Relaxed point defects in BaZn2Pd2 (I4/mmm)

Each is one defect in a periodic cell, named by the atoms that it adds and removes. Nearby atoms may have rearranged, and its site needn't be the most stable one. Unless it was free, the lattice is the bulk crystal's, which may come from another functional.

One Ba vacancy (Ba9Pd20Zn20), relaxed in r2SCAN:
49
Lattice="-8.8547 4.4273 0 -6.641 -6.641 -5.4052 -11.0684 -6.641 5.4052" pbc="T T T"
Pd -13.287 -4.44 -4.077
Pd -8.896 -4.391 -3.964
Zn -8.615 -6.652 -2.811
Zn -6.643 -4.627 -2.787
Zn -15.485 -4.269 -2.788
Zn -13.432 -2.23 -2.78
Zn -11.105 -8.955 -2.716
Zn -17.736 -6.698 -2.699
Zn -13.245 -6.615 -2.725
Zn -11.127 -4.376 -2.736
Zn -8.927 -2.171 -2.711
Zn -11.132 0.055 -2.711
Pd -10.938 -6.659 -1.595
Pd -15.486 -6.551 -1.464
Pd -6.648 -2.317 -1.526
Pd -15.466 -11.011 -1.435
Pd -11.159 -2.177 -1.425
Pd -19.92 -6.682 -1.319
Pd -11.054 2.22 -1.34
Pd -15.477 -2.233 -1.209
Ba -17.702 -8.905 0.025
Ba -22.219 -8.817 -0.016
Ba -13.258 -8.804 0.002
Ba -17.696 -4.441 0.016
Ba -13.282 -4.427 0
Ba -8.868 -4.414 -0.016
Ba -13.306 -0.05 -0.002
Ba -8.862 0.05 -0.025
Ba -4.345 -0.037 0.016
Pd -11.087 -6.621 1.209
Pd -15.51 -11.075 1.34
Pd -6.644 -2.172 1.319
Pd -15.405 -6.677 1.425
Pd -11.099 2.157 1.435
Pd -19.916 -6.538 1.526
Pd -11.079 -2.304 1.464
Pd -15.626 -2.196 1.595
Zn -15.432 -8.91 2.711
Zn -17.637 -6.683 2.711
Zn -15.437 -4.478 2.736
Zn -13.319 -2.24 2.725
Zn -8.828 -2.156 2.699
Zn -15.459 0.1 2.716
Zn -13.132 -6.625 2.78
Zn -11.079 -4.585 2.788
Zn -19.922 -4.228 2.787
Zn -17.95 -2.202 2.811
Pd -17.668 -4.463 3.964
Pd -13.277 -4.415 4.077
